Relaxed structures: amorphous SiO2/HfO2 with an oxide layer of 50% Ac and 50% Y

Each slab has the added oxide between SiO2 below and HfO2 above. Learned potentials melted, quenched and relaxed it. DFT then relaxed only its middle, for up to 12 steps.

A slab (Ac4Hf24O108Si24Y4), relaxed in r2SCAN:
164
Lattice="10.5 0 0 0 10.5 0 0 0 29" pbc="T T F"
O 10.209 9.089 5.195
O 7.659 10.104 5.185
O 9.969 1.146 5.282
O 5.818 1.536 5.3
O 5.078 9.391 5.26
O 4.571 6.675 5.376
O 2.568 8.235 5.395
O 1.618 2.688 5.545
O 4.926 4.071 5.747
Si 9.177 10.267 5.715
Si 6.171 0 5.761
O 2.42 5.132 5.786
Si 4.148 8.184 5.849
O 7.561 3.459 5.934
Si 1.2 8.951 5.909
O 1.77 10.483 5.921
Si 0.911 1.338 6.051
Si 6.017 2.934 6.139
Si 4.015 5.354 6.164
Si 1.333 4.062 6.38
O 10.188 4.301 6.387
Si 8.727 3.839 7.024
O 0.701 8.116 7.213
O 6.209 0.022 7.391
O 9.097 10.41 7.355
O 4.386 8.223 7.472
O 0.667 1.459 7.651
O 5.759 2.565 7.71
O 4.184 5.686 7.773
O 1.819 3.884 7.901
O 8.077 5.046 7.885
O 8.884 2.545 7.997
Si 9.695 1.157 8.241
Si 5.887 1.155 8.501
Si 4.749 7.035 8.532
O 6.361 6.863 8.742
Si 0.97 7.788 8.748
O 1.605 6.282 8.974
Si 7.266 5.623 9.16
Si 2.021 4.714 9.281
O 7.188 1.188 9.405
O 9.988 7.886 9.356
O 2.028 8.798 9.413
O 4.648 0.9 9.593
O 9.89 0.987 9.856
O 3.492 4.364 9.947
O 6.252 4.556 9.856
O 4.024 7.226 9.945
O 0.913 4.163 10.303
O 8.312 6.088 10.311
Si 9.104 7.472 10.625
Si 3.01 8.302 10.605
Si 4.876 4.285 10.783
O 8.146 8.717 10.984
Ac 7.819 2.538 11.119
Si 4.662 0.409 11.169
O 3.849 9.496 11.201
Si 10.449 0.759 11.407
O 5.361 2.952 11.526
O 0.652 9.809 11.453
O 6.19 10.378 11.575
O 0.964 1.99 11.771
Si 0.793 3.647 11.844
O 5.978 7.637 11.793
O 10.113 7.262 11.87
O 2.151 7.764 11.901
O 4.778 5.37 11.99
Si 6.908 8.965 11.996
O 9.737 3.912 12.242
Si 0.683 8.423 12.294
O 9.17 0.822 12.383
O 4.062 1.043 12.525
O 1.843 4.421 12.786
Si 5.684 6.42 12.822
O 6.962 5.676 13.525
O 7.149 9.025 13.579
O 7.41 2.661 13.675
Y 5.117 2.576 13.843
O 0.382 8.775 13.8
Y 8.732 4.317 14.124
O 4.81 6.933 14.087
Ac 4.19 9.501 14.253
Ac 7.992 0.42 14.683
Y 2.142 5.272 14.712
O 5.618 0.782 14.858
O 1.748 0.416 15.126
O 0.359 3.904 15.099
O 3.045 3.263 15.209
O 2.264 7.781 15.349
Y 6.088 5.923 15.686
Hf 0.851 9.178 15.697
Hf 1.214 2.243 15.797
O 5.581 3.812 15.767
O 8.278 5.122 16.075
O 9.488 8.654 16.248
O 9.887 1.348 16.466
O 3.888 5.724 16.483
O 4.575 8.883 16.597
Hf 4.102 3.67 17.051
Hf 3.174 7.563 17.242
O 7.428 10.129 17.419
O 2.118 2.766 17.523
O 1.561 6.359 17.528
O 6.98 6.662 17.628
O 1.814 9.347 17.558
Hf 8.414 8.311 17.903
O 7.845 2.944 17.959
Hf 8.578 4.925 17.993
Hf 8.733 1.058 18.194
O 4.933 2.078 18.18
O 10.328 4.267 18.7
O 5.101 4.632 18.658
O 9.463 6.705 18.651
Ac 5.314 10.044 18.761
O 9.588 9.622 18.86
O 4.366 7.607 18.957
O 10.321 1.42 19.299
Hf 1.213 2.871 19.334
Hf 6.3 2.996 19.295
Hf 0.831 6.195 19.279
Hf 1.002 9.962 19.325
Hf 5.898 6.469 19.366
O 7.116 8.15 19.704
O 2.262 1.053 19.811
O 7.237 1.183 19.753
O 7.383 4.795 19.767
O 1.684 8.083 19.827
O 2.108 4.647 19.858
O 0.826 2.895 21.451
O 6.076 2.897 21.455
O 0.831 6.398 21.453
O 6.079 6.396 21.454
O 0.829 9.9 21.454
O 6.079 9.899 21.455
O 8.607 6.396 21.648
O 3.354 2.897 21.653
O 8.605 2.896 21.65
O 3.358 6.395 21.651
O 3.357 9.897 21.651
O 8.606 9.897 21.657
Hf 2.244 1.146 21.936
Hf 7.494 1.146 21.94
Hf 2.244 4.646 21.938
Hf 7.493 4.646 21.937
Hf 2.246 8.146 21.937
Hf 7.495 8.146 21.939
Hf 4.829 2.896 23.042
Hf 10.081 2.895 23.038
Hf 4.832 6.395 23.041
Hf 10.08 6.395 23.039
Hf 4.831 9.896 23.04
Hf 10.083 9.895 23.042
O 0.879 1.147 23.41
O 6.127 1.148 23.413
O 0.876 4.646 23.408
O 6.127 4.645 23.411
O 0.878 8.148 23.41
O 6.128 8.145 23.411
O 3.686 1.147 23.464
O 8.937 1.148 23.466
O 3.685 4.647 23.466
O 8.935 4.646 23.461
O 3.687 8.147 23.463
O 8.937 8.143 23.465

A slab (Ac4Hf24O108Si24Y4), relaxed in r2SCAN:
164
Lattice="10.5 0 0 0 10.5 0 0 0 30" pbc="T T F"
O 7.376 3.233 5.237
O 6.539 0.26 5.646
Si 7.037 1.801 6.023
O 9.09 5.178 6.138
O 6.461 5.6 6.192
Si 7.638 4.477 6.278
O 8.537 1.467 6.55
O 10.352 9.984 6.607
O 4.227 7.091 6.651
O 6.605 8.215 6.71
O 0.634 2.072 6.831
O 5.668 2.308 6.762
O 10.481 7.232 6.866
Si 6.073 9.755 6.862
Si 5.798 6.813 7.021
O 4.453 9.65 6.999
Si 9.944 0.983 7.137
O 2.06 8.692 7.133
O 3.15 3.108 7.228
O 0.946 4.693 7.239
Si 10.15 5.696 7.263
Si 0.469 8.68 7.383
Si 3.575 8.362 7.469
Si 1.544 3.213 7.569
O 7.687 3.846 7.776
Si 4.573 2.698 7.888
O 6.627 10.364 8.278
O 5.784 6.479 8.628
O 9.738 0.863 8.738
O 4.537 1.378 8.844
O 5.279 3.87 8.803
O 9.519 5.755 8.756
O 0.088 8.867 8.965
O 3.736 7.984 9.058
O 1.504 2.949 9.156
Si 6.876 3.673 9.161
Si 5.978 0.838 9.41
O 6.984 2.112 9.65
Si 0.03 10.324 9.674
Si 5.046 7.291 9.802
O 1.552 0.366 9.887
O 7.362 4.842 10.157
Si 8.956 5.286 10.216
Si 1.777 1.916 10.402
O 6.217 8.283 10.373
O 9.53 3.769 10.518
O 5.609 0.189 10.83
O 9.68 10.057 11.026
O 4.513 6.544 11.14
O 3.113 2.134 11.273
O 9.314 6.378 11.29
O 0.582 2.004 11.487
Si 6.075 9.351 11.587
Si 9.798 2.883 11.821
Si 8.845 0.125 12.341
O 8.66 1.754 12.281
O 2.507 7.832 12.304
O 7.449 9.773 12.344
Si 4.001 7.377 12.461
Ac 0.206 7.91 12.476
O 5.044 8.665 12.65
Si 3.507 2.499 12.83
O 3.579 4.162 12.87
O 10.156 3.901 13.004
O 4.944 1.95 13.288
O 9.722 10.041 13.53
O 2.341 2.143 13.901
O 4.185 6.495 13.862
Si 4.061 4.892 14.21
O 9.63 6.301 14.179
Si 9.677 4.651 14.336
Y 6.44 2.322 14.75
O 8.246 4.07 14.822
O 5.49 4.43 14.832
O 1.045 8.505 14.944
O 7.833 0.562 15.54
O 10.282 1.936 15.5
O 3.145 4.428 15.536
O 0.368 4.556 15.461
Ac 7.229 6.765 15.589
Hf 1.561 2.681 15.659
Y 10.149 10.237 15.692
O 6.111 8.838 15.924
Hf 0.169 6.973 15.973
O 5.311 0.721 16.148
O 9.257 8.312 16.289
Ac 3.407 9.22 16.335
Si 6.659 10.29 16.374
O 2.148 0.948 16.484
O 6.29 3.057 16.97
Hf 4.693 4.282 16.951
O 9.094 5.847 16.963
O 5.428 6.115 16.972
Ac 8.985 3.229 17.146
O 1.732 7.263 17.163
O 0.856 2.969 17.919
O 7.029 10.443 17.973
O 3.723 2.816 18.166
O 0.48 0.039 18.361
O 3.637 0.013 18.47
Y 5.402 1.377 18.483
O 7.261 7.634 18.51
O 3.924 7.895 18.533
Hf 1.985 1.372 18.623
O 7.253 5.1 18.732
O 3.832 5.275 18.689
O 0.384 5.614 18.867
Hf 8.901 6.472 18.897
Hf 2.219 6.667 18.996
Hf 5.58 6.68 19.041
O 9.091 3.09 19.689
O 9.502 8.181 19.702
Y 7.387 9.388 19.994
O 5.649 2.918 20.057
Hf 0.404 4.04 20.117
O 2.055 2.84 20.226
Hf 3.815 3.915 20.216
O 1.944 8.225 20.153
Hf 3.865 9.331 20.169
Hf 0.273 9.634 20.161
Hf 7.35 3.963 20.314
O 5.512 8.129 20.435
O 5.456 0.208 20.498
O 2.081 0.261 20.57
O 9.125 0.175 20.688
O 2.173 5.352 20.659
O 5.532 5.386 20.678
O 9.001 5.439 20.684
O 0.326 4.27 22.299
O 3.82 4.271 22.298
O 7.323 4.276 22.293
O 0.32 9.522 22.296
O 3.829 9.523 22.294
O 7.319 9.524 22.296
O 0.322 1.546 22.496
O 3.825 1.547 22.489
O 7.323 1.552 22.48
O 0.325 6.796 22.491
O 3.823 6.798 22.488
O 7.322 6.799 22.489
Hf 2.072 0.434 22.779
Hf 5.575 0.431 22.778
Hf 9.07 0.434 22.78
Hf 2.073 5.681 22.784
Hf 5.572 5.683 22.779
Hf 9.072 5.685 22.779
Hf 0.323 3.019 23.883
Hf 3.824 3.016 23.881
Hf 7.322 3.018 23.875
Hf 0.323 8.268 23.879
Hf 3.824 8.268 23.879
Hf 7.322 8.268 23.88
O 5.571 4.308 24.249
O 2.073 9.561 24.248
O 2.074 1.869 24.307
O 5.577 1.867 24.304
O 9.068 1.87 24.306
O 2.072 4.309 24.257
O 9.071 4.311 24.25
O 2.074 7.12 24.307
O 5.571 7.117 24.306
O 9.072 7.12 24.305
O 5.572 9.56 24.254
O 9.067 9.561 24.251

A slab (Ac4Hf24O108Si24Y4), relaxed in r2SCAN:
164
Lattice="10.5 0 0 0 10.5 0 0 0 30" pbc="T T F"
O 6.931 1.698 5.367
O 6.355 4.455 5.596
O 7.755 9.486 5.591
O 8.863 3.273 5.715
O 6.727 7.056 5.866
Si 7.271 3.165 6.011
O 9.401 7.14 5.954
Si 6.895 0.259 6.168
O 0.881 2.665 6.204
O 5.298 10.439 6.17
O 4.234 6.1 6.281
Si 8.002 7.991 6.252
Si 5.842 5.8 6.411
O 1.516 6.285 6.419
O 3.029 1.208 6.788
O 3.01 3.944 6.811
Si 10.006 3.238 6.853
Si 2.876 5.554 7.004
Si 10.464 6.344 6.96
Si 2.219 2.569 7.122
O 10.113 4.796 7.299
Si 4.367 0.51 7.374
O 7.133 3.147 7.623
O 7.339 0.576 7.727
O 8.03 8.326 7.837
O 6.109 5.636 7.998
O 9.803 2.257 8.171
O 5.075 1.674 8.276
O 4.183 9.731 8.336
O 10.271 7.116 8.384
Si 6.678 1.872 8.494
O 2.779 5.827 8.604
O 1.797 2.549 8.702
Si 8.895 7.682 9.042
Si 0.396 1.964 9.304
O 0.292 0.379 9.524
Si 6.32 6.314 9.464
O 7.922 6.559 9.607
O 5.372 7.636 9.563
Si 4.884 9.19 9.738
O 7.13 1.884 10.03
O 0.449 5.207 10.023
Si 1.974 5.834 10.031
O 9.406 8.641 10.183
O 6.188 9.991 10.306
O 1.846 7.367 10.532
O 0.04 2.712 10.69
Si 10.077 9.996 10.687
O 6.147 5.353 10.779
O 3.62 9.305 10.764
Si 7.14 0.621 11.099
Si 10.203 4.242 11.089
O 2.703 4.972 11.213
O 8.777 0.26 11.305
O 8.631 4.367 11.38
Si 2.266 8.679 11.363
O 0.933 9.62 11.549
Si 7.311 5.219 11.94
O 7.94 6.679 12.305
O 6.566 0.968 12.521
O 0.444 4.513 12.544
Si 2.126 4.388 12.638
O 2.521 2.838 12.761
O 2.657 8.195 12.888
O 2.955 0.257 13.34
O 6.803 4.462 13.267
O 9.808 8.403 13.366
Si 8.486 7.474 13.614
O 2.472 5.284 13.916
Si 2.602 1.733 13.996
Si 3.081 9.322 14.073
Y 1.035 7.007 14.258
O 7.242 8.237 14.27
Ac 8.913 3.447 14.556
O 9.248 6.29 14.557
O 4.574 9.125 14.608
O 1.143 1.561 14.678
Y 10.238 10.192 14.71
O 8.685 1.116 14.809
O 3.959 2.153 14.788
Ac 6.265 0.658 14.85
Y 5.076 4.09 14.878
O 1.84 9.008 15.079
O 4.781 6.165 15.376
O 6.815 3.094 15.75
Hf 5.794 7.818 15.751
O 9.749 8.703 16.3
O 1.04 6.492 16.369
Hf 9.382 6.541 16.637
O 6.674 9.528 16.707
O 9.276 4.541 16.818
O 7.421 6.994 16.789
O 4.167 4.073 16.969
Y 3.188 6.107 17.026
O 4.343 8.004 17.214
Ac 7.49 3.444 18.206
Ac 0.781 8.984 18.216
Hf 7.53 8.691 18.252
O 5.587 1.896 18.642
O 9.378 7.25 18.607
Hf 4.06 3.228 18.736
O 2.917 10.018 18.719
O 2.306 2.096 18.819
O 9.664 2.284 18.813
O 2.524 7.334 18.865
O 6.066 7.328 18.97
O 2.524 4.682 19.07
O 8.882 10.008 19.057
Hf 4.324 8.618 19.218
Hf 0.798 3.336 19.284
O 6.137 9.752 19.336
O 5.322 4.54 19.56
O 7.915 5.062 20.021
Hf 9.486 0.9 20.326
O 0.378 5.007 20.287
O 0.715 10.315 20.314
Hf 2.531 0.67 20.378
Hf 5.756 0.879 20.407
Hf 6.149 6.089 20.448
Hf 2.204 6.201 20.434
Hf 9.361 6.391 20.443
O 7.618 1.762 20.783
O 4.103 2.17 20.835
O 4.159 7.138 20.84
O 0.705 2.283 20.928
O 0.674 7.454 20.895
O 4.169 10.039 20.855
O 7.729 7.484 20.98
O 2.419 0.961 22.559
O 5.922 0.962 22.559
O 9.417 0.956 22.556
O 2.414 6.21 22.557
O 5.92 6.213 22.554
O 9.423 6.206 22.555
O 2.42 3.487 22.748
O 5.919 3.488 22.745
O 2.42 8.737 22.748
O 5.919 8.739 22.746
O 9.421 8.733 22.748
O 9.419 3.482 22.751
Hf 0.67 2.368 23.04
Hf 4.169 2.371 23.04
Hf 7.668 2.369 23.041
Hf 0.669 7.617 23.041
Hf 4.168 7.622 23.038
Hf 7.668 7.62 23.036
Hf 2.419 4.954 24.139
Hf 5.919 4.955 24.136
Hf 9.419 4.953 24.14
Hf 2.42 10.204 24.141
Hf 5.92 10.205 24.139
Hf 9.419 10.202 24.139
O 0.667 0.994 24.511
O 4.17 0.996 24.511
O 7.67 0.996 24.515
O 0.667 6.244 24.516
O 4.168 6.246 24.507
O 7.669 6.247 24.507
O 0.671 3.803 24.566
O 4.17 3.805 24.566
O 7.666 3.806 24.566
O 0.67 9.053 24.567
O 4.17 9.054 24.567
O 7.668 9.054 24.563

A slab (Ac4Hf24O108Si24Y4), relaxed in r2SCAN:
164
Lattice="10.5 0 0 0 10.5 0 0 0 30" pbc="T T F"
O 0.493 5.216 5.442
O 2.573 7.153 5.63
O 10.473 7.84 5.885
O 10.097 2.412 6.045
Si 1.056 6.641 6.067
O 5.292 7.533 6.149
O 3.752 9.564 6.182
O 7.954 8.522 6.295
Si 0.107 3.94 6.434
O 7.368 5.939 6.51
Si 3.743 7.962 6.482
O 5.491 1.182 6.648
Si 6.806 7.455 6.765
Si 9.496 8.738 6.837
O 10.063 10.273 6.772
O 2.925 1.389 6.921
Si 4.159 0.345 7.074
O 1.523 3.655 7.138
O 8.011 1.134 7.182
Si 9.605 1.288 7.154
O 6.892 3.44 7.302
O 9.396 4.462 7.372
Si 7.82 4.749 7.535
Si 6.64 1.864 7.579
O 1.114 6.364 7.659
Si 2.595 2.684 7.811
O 3.295 7.754 8.046
O 3.906 3.559 8.131
O 6.683 7.696 8.377
O 9.544 8.254 8.398
O 10.08 1.79 8.648
O 5.128 5.672 8.599
O 4.412 10.347 8.61
Si 2.109 6.927 8.791
O 6.284 1.548 9.145
O 7.615 5.301 9.053
O 2.072 2.208 9.248
Si 4.027 4.717 9.252
Si 6.416 6.373 9.261
O 2.715 5.626 9.535
Si 10.491 8.831 9.68
O 0.651 10.327 9.721
Si 5.284 0.456 9.822
Si 0.675 1.491 9.763
O 1.256 7.81 9.835
O 4.568 4.133 10.654
O 6.034 9.788 10.671
O 6.418 6.718 10.804
O 4.265 1.169 10.857
O 0.12 2.193 11.087
O 9.673 8.63 11.087
Si 4.44 4.333 12.269
O 0.317 4.599 12.259
Si 6.415 9.65 12.256
Si 6.657 6.511 12.389
O 7.942 10.196 12.4
Si 4.236 1.235 12.465
Si 10.381 3.076 12.465
Si 9.433 9.534 12.486
O 0.205 0.026 12.614
O 3.12 5.008 12.766
O 5.712 5.244 12.797
Y 10.291 6.552 12.826
O 6.216 8.102 12.823
O 4.516 2.773 12.931
O 5.41 0.217 13.02
O 8.075 6.142 13.028
O 2.859 0.59 13.056
O 9.014 2.982 13.289
O 1.056 2.383 13.459
Si 1.297 0.763 13.601
O 9.389 8.458 13.635
O 1.483 7.184 14.182
Ac 2.258 4.333 14.871
Y 8.381 4.245 15
Ac 3.801 8.048 15.014
O 1.141 0.261 15.079
O 10.188 5.712 15.068
O 4.426 5.813 15.446
O 5.837 9.207 15.364
Si 0.68 6.967 15.629
Ac 8.014 8.226 15.758
O 6.676 3.125 16.188
O 10.392 8.176 16.219
Ac 5.388 0.777 16.347
O 4.033 3.118 16.37
O 7.291 5.809 16.428
O 9.153 2.924 16.538
O 1.461 2.762 16.632
O 1.888 6.375 16.591
Y 10.405 1.153 16.657
Hf 5.431 4.674 16.682
O 8.216 10.415 16.885
O 3.516 9.322 17.009
Hf 2.808 2.984 18.039
Hf 7.874 2.88 18.074
O 3.93 4.844 18.197
O 1.182 0.803 18.43
O 3.813 1.196 18.355
O 6.483 1.23 18.524
O 6.415 4.46 18.542
O 9.052 8.23 18.54
O 6.513 8.355 18.509
O 1.444 4.567 18.694
Hf 2.421 6.314 18.674
O 1.523 8.156 18.704
Hf 2.641 9.906 18.663
Y 7.873 6.311 18.815
O 9.089 1.442 18.895
Hf 7.936 9.96 18.882
O 8.985 4.266 19.007
O 4.061 6.742 19.784
O 4.113 9.808 20.032
Hf 5.151 1.286 20.085
O 3.92 3.005 20.07
Hf 5.158 4.601 20.12
Hf 5.384 8.213 20.149
Hf 10.455 8.155 20.075
Hf 0.11 1.005 20.173
Hf 0.067 4.697 20.156
O 9.429 6.427 20.323
O 9.343 9.885 20.376
O 1.398 6.353 20.537
O 0.9 2.842 20.611
O 6.42 2.926 20.623
O 6.494 6.377 20.581
O 1.381 9.921 20.607
O 6.592 10.004 20.586
O 0.104 4.656 22.247
O 0.101 8.155 22.247
O 0.103 1.155 22.25
O 5.353 1.158 22.255
O 5.353 4.662 22.257
O 5.352 8.158 22.257
O 7.882 1.154 22.441
O 7.883 4.654 22.442
O 7.879 8.152 22.449
O 2.632 1.155 22.454
O 2.634 4.653 22.451
O 2.633 8.156 22.452
Hf 1.52 2.904 22.736
Hf 6.768 2.904 22.732
Hf 1.52 6.404 22.733
Hf 6.765 6.402 22.74
Hf 1.519 9.904 22.735
Hf 6.768 9.904 22.735
Hf 4.107 1.154 23.842
Hf 9.353 1.152 23.833
Hf 4.105 4.654 23.843
Hf 9.356 4.652 23.832
Hf 4.105 8.155 23.844
Hf 9.356 8.151 23.834
O 0.151 2.907 24.207
O 5.403 2.908 24.209
O 0.151 6.402 24.204
O 5.402 6.405 24.219
O 0.152 9.901 24.207
O 5.404 9.907 24.213
O 2.96 2.905 24.268
O 8.209 2.902 24.256
O 2.959 6.405 24.263
O 8.21 6.4 24.262
O 2.961 9.905 24.267
O 8.211 9.905 24.256

A slab (Ac4Hf24O108Si24Y4), relaxed in r2SCAN:
164
Lattice="10.5 0 0 0 10.5 0 0 0 30" pbc="T T F"
O 1.396 0.926 5.451
O 4.021 1.155 5.493
O 2.792 8.955 5.498
O 6.609 2.054 5.647
O 0.823 3.657 5.757
Si 2.76 0.124 5.912
O 9.337 1.757 5.899
O 4.261 6.503 5.948
O 4.731 3.863 6.021
Si 0.438 2.083 6.141
Si 5.057 2.26 6.179
O 1.676 6.366 6.346
Si 2.963 7.455 6.329
O 9.622 5.495 6.558
Si 7.914 2.068 6.652
Si 0.707 5.04 6.695
Si 5.08 5.308 6.746
O 6.716 5.609 6.759
Si 8.201 5.135 7.328
O 8.079 3.522 7.356
O 2.84 0.066 7.531
O 0.707 1.94 7.723
O 7.493 1.018 7.842
O 5.08 1.998 7.792
O 3.342 8.028 7.806
O 5.368 9.921 8.105
O 1.086 4.467 8.207
O 4.499 5.243 8.276
Si 3.788 9.513 8.299
Si 6.01 0.874 8.521
O 8.447 5.785 8.785
Si 0.792 3.009 8.926
O 9.863 2.745 9.741
Si 4.492 5.386 9.863
O 3.402 9.442 9.866
O 1.877 2.503 9.997
O 5.956 1.144 10.091
Si 8.886 6.602 10.153
O 3.816 6.793 10.22
O 9.739 8.058 10.252
O 3.752 4.101 10.402
O 5.915 5.287 10.667
O 7.485 7.108 10.775
Si 3.83 8.255 10.887
O 9.612 5.455 11.027
O 10.078 0.339 11.065
Si 9.539 1.909 11.109
Si 2.577 3.365 11.194
O 5.377 8.693 11.26
Si 9.556 9.29 11.402
O 7.995 1.734 11.545
O 1.523 4.571 11.539
Si 6.389 1.577 11.585
O 7.917 9.498 11.596
Si 6.866 8.27 11.674
O 5.957 3.106 12.026
Si 0.007 4.62 12.123
Si 5.987 4.705 12.165
O 2.984 8.254 12.223
O 10.03 3.007 12.279
O 3.086 2.53 12.435
O 5.577 0.766 12.695
O 10.116 8.757 12.819
O 4.599 5.022 12.978
O 7.196 5.257 13.148
O 6.692 7.801 13.221
O 0.026 5.398 13.497
Y 1.354 7.276 13.536
Y 4.215 9.707 13.734
Hf 4.555 2.482 13.935
Si 6.972 6.534 14.223
Si 4.195 5.386 14.539
O 2.261 9.136 14.481
O 3.098 6.498 14.748
O 6.301 2.663 14.779
Y 8.964 9.185 14.925
O 3.973 1.023 14.983
Ac 8.644 3.101 14.988
O 5.645 6.044 15.075
O 3.802 3.992 15.242
O 8.069 7.073 15.228
O 5.396 9.184 15.341
O 0.353 7.808 15.503
O 8.335 0.66 15.685
Si 1.372 9.093 15.807
O 0.396 10.375 15.827
O 9.255 4.831 16.428
Ac 5.925 0.796 16.729
O 10.081 2.411 17.034
Ac 4.701 7.645 16.983
O 2.317 8.788 17.079
O 9.046 9.006 17.097
Y 9.264 6.84 17.281
Hf 9.64 0.438 17.411
O 7.335 3.025 17.442
Ac 2.569 3.766 17.933
O 6.316 9.02 17.927
O 4.572 2.572 18.233
Hf 9.181 3.819 18.211
O 7.584 5.563 18.367
O 4.537 5.295 18.548
O 0.366 5.25 18.562
O 4.03 0.026 18.651
O 0.793 0.172 18.662
O 7.991 0.544 18.74
Hf 6.109 3.85 18.836
Hf 2.364 9.307 19.07
O 3.689 7.81 19.257
O 8.721 7.655 19.536
Hf 7.281 9.117 19.56
O 9.937 2.455 19.703
O 1.005 8.021 19.76
O 2.45 2.395 19.918
O 7.919 3.685 19.897
Hf 4.211 1.307 20.108
O 5.959 2.336 20.273
Hf 7.769 6.073 20.334
Hf 0.788 6.225 20.329
O 6.208 7.523 20.333
Hf 0.755 1.208 20.41
Hf 4.449 6.387 20.357
Hf 7.933 1.66 20.458
O 2.592 5.417 20.737
O 5.96 5.045 20.806
O 2.535 10.437 20.836
O 6.299 10.409 20.819
O 9.493 0.18 20.932
O 9.585 5.368 20.943
O 0.815 1.191 22.5
O 4.325 1.191 22.502
O 7.815 1.192 22.503
O 0.82 6.442 22.5
O 4.323 6.44 22.501
O 7.817 6.442 22.501
O 0.82 3.911 22.689
O 4.322 3.91 22.691
O 7.824 3.911 22.693
O 0.815 9.162 22.704
O 4.319 9.162 22.701
O 7.813 9.16 22.702
Hf 2.571 5.025 22.978
Hf 6.072 5.028 22.978
Hf 9.571 5.026 22.98
Hf 2.567 10.273 22.985
Hf 6.067 10.278 22.99
Hf 9.564 10.274 22.987
Hf 0.817 2.438 24.083
Hf 4.319 2.439 24.085
Hf 7.819 2.44 24.087
Hf 0.816 7.685 24.09
Hf 4.318 7.686 24.09
Hf 7.814 7.685 24.091
O 2.567 1.139 24.457
O 6.068 1.143 24.466
O 9.565 1.14 24.459
O 2.568 3.581 24.503
O 6.07 3.586 24.505
O 9.572 3.584 24.509
O 2.567 6.386 24.456
O 6.068 6.388 24.46
O 9.568 6.388 24.458
O 2.567 8.829 24.512
O 6.064 8.832 24.519
O 9.563 8.83 24.514

A slab (Ac4Hf24O108Si24Y4), relaxed in r2SCAN:
164
Lattice="10.5 0 0 0 10.5 0 0 0 29" pbc="T T F"
O 1.267 0.123 5.007
O 0.49 7.967 5.111
O 6.557 0.323 5.201
O 2.345 2.781 5.179
O 9.202 10.196 5.248
O 3.813 0.568 5.319
O 9.549 5.747 5.5
Si 2.338 1.19 5.636
O 5.148 8.707 5.608
Si 0.176 9.542 5.579
O 1.743 5.409 5.664
O 7.135 4.186 5.825
O 4.388 4.452 5.892
Si 0.481 6.482 5.897
O 7.004 6.656 5.92
Si 5.132 10.328 5.864
Si 2.765 4.144 6.034
Si 7.849 10.387 6.132
Si 8.097 5.47 6.2
Si 6.256 7.944 6.539
Si 5.749 4.013 6.715
O 7.51 8.94 6.803
O 1.971 1.234 7.22
O 0.181 9.492 7.193
O 5.652 2.505 7.269
O 7.8 0.941 7.394
O 5.297 0.058 7.49
O 0.517 6.892 7.471
O 2.685 3.723 7.604
O 8.501 5.274 7.776
O 5.387 7.601 7.87
Si 6.307 1.23 8.041
O 5.978 4.854 8.106
Si 2.272 2.344 8.35
Si 0.326 8.301 8.261
Si 7.361 5.204 8.921
O 0.93 2.411 9.249
O 1.621 8.575 9.234
O 3.476 1.926 9.345
O 9.588 8.156 9.307
Si 5.67 7.437 9.446
O 7.087 6.662 9.548
O 6.339 1.501 9.607
O 7.825 4.213 10.114
O 4.453 6.694 10.199
O 5.98 8.889 10.154
O 2.323 0.073 10.804
Si 3.097 1.457 10.85
Si 0.601 2.672 10.828
Si 1.831 9.061 10.778
O 0.119 4.201 10.934
Si 9.642 8.043 10.922
O 2.027 5.897 11.046
Si 6.035 1.594 11.177
O 10.09 1.705 11.546
Si 3.404 6.654 11.459
O 0.363 8.969 11.501
Si 6.79 9.229 11.497
O 4.496 1.346 11.629
O 2.132 2.555 11.564
O 9.96 6.591 11.557
O 2.921 8.218 11.619
O 8.277 8.609 11.561
Si 7.402 4.312 11.694
O 6.883 0.347 11.789
O 6.353 3.022 11.837
Si 0.639 5.46 11.773
O 6.794 5.715 12.039
O 4.029 6.01 12.785
O 5.977 8.767 12.824
O 8.492 3.926 12.889
O 0.857 5.129 13.329
Y 9.654 1.713 13.665
Y 5.944 6.702 13.762
Ac 4.177 3.584 14.126
O 8.35 10.493 14.102
Hf 6.477 10.175 14.277
O 5.356 1.272 14.431
O 0.589 0.291 14.459
Si 7.982 4.107 14.482
O 6.45 4.642 14.555
Ac 9.925 8.625 14.712
O 8.109 2.644 15.127
O 7.526 7.709 15.078
O 0.506 2.831 15.323
Hf 0.698 4.979 15.328
O 9.047 5.033 15.32
O 0.88 6.947 15.62
O 4.856 7.125 15.695
O 2.646 4.741 15.767
O 6.091 9.726 16.137
Hf 0.757 1.044 16.317
O 4.319 3.09 16.383
O 2.784 0.444 16.566
Y 4.973 1.083 16.622
O 10.024 9.944 16.709
Hf 6.456 7.611 16.779
Ac 2.845 7.089 17.15
Ac 8.224 3.798 17.578
O 9.728 1.908 17.748
Hf 2.903 3.702 17.73
O 1.109 4.987 17.753
O 6.762 5.789 17.768
O 6.763 1.756 17.907
Y 8.425 0.145 18.041
O 1.628 2.001 18.106
O 7.372 8.756 18.227
O 1.848 9.07 18.312
O 4.957 7.596 18.533
Hf 2.83 0.317 18.637
O 3.904 5.138 18.62
O 4.026 2.207 18.805
O 4.754 10.358 18.895
O 9.904 7.138 19.155
Hf 5.68 5.659 19.446
O 9.85 0.038 19.642
Hf 0.244 2.102 19.645
O 9.616 3.843 19.614
Hf 5.772 1.87 19.665
Hf 0.454 5.451 19.659
Hf 0.418 8.742 19.685
Hf 6.027 8.9 19.669
O 6.529 3.759 19.875
O 1.653 3.675 20.138
O 6.971 0.238 20.167
O 1.72 7.098 20.194
O 1.754 0.364 20.253
O 6.816 7.125 20.268
O 0.466 1.942 21.804
O 5.712 1.948 21.809
O 0.457 5.446 21.807
O 5.709 5.442 21.794
O 0.459 8.936 21.809
O 5.712 8.937 21.802
O 2.99 1.94 22.003
O 8.238 1.944 21.997
O 2.983 5.441 21.996
O 8.236 5.444 22.006
O 2.987 8.94 21.997
O 8.238 8.945 22.01
Hf 1.875 0.19 22.288
Hf 7.125 0.194 22.293
Hf 1.873 3.691 22.287
Hf 7.122 3.694 22.287
Hf 1.869 7.191 22.291
Hf 7.124 7.193 22.288
Hf 4.458 1.941 23.392
Hf 9.709 1.944 23.386
Hf 4.46 5.441 23.379
Hf 9.707 5.443 23.395
Hf 4.458 8.938 23.385
Hf 9.71 8.942 23.396
O 0.503 0.193 23.759
O 3.312 0.189 23.816
O 5.751 0.19 23.76
O 8.563 0.2 23.821
O 0.502 3.694 23.759
O 3.311 3.692 23.813
O 5.752 3.698 23.759
O 8.56 3.691 23.816
O 0.501 7.193 23.769
O 3.311 7.191 23.812
O 5.751 7.188 23.755
O 8.56 7.194 23.821
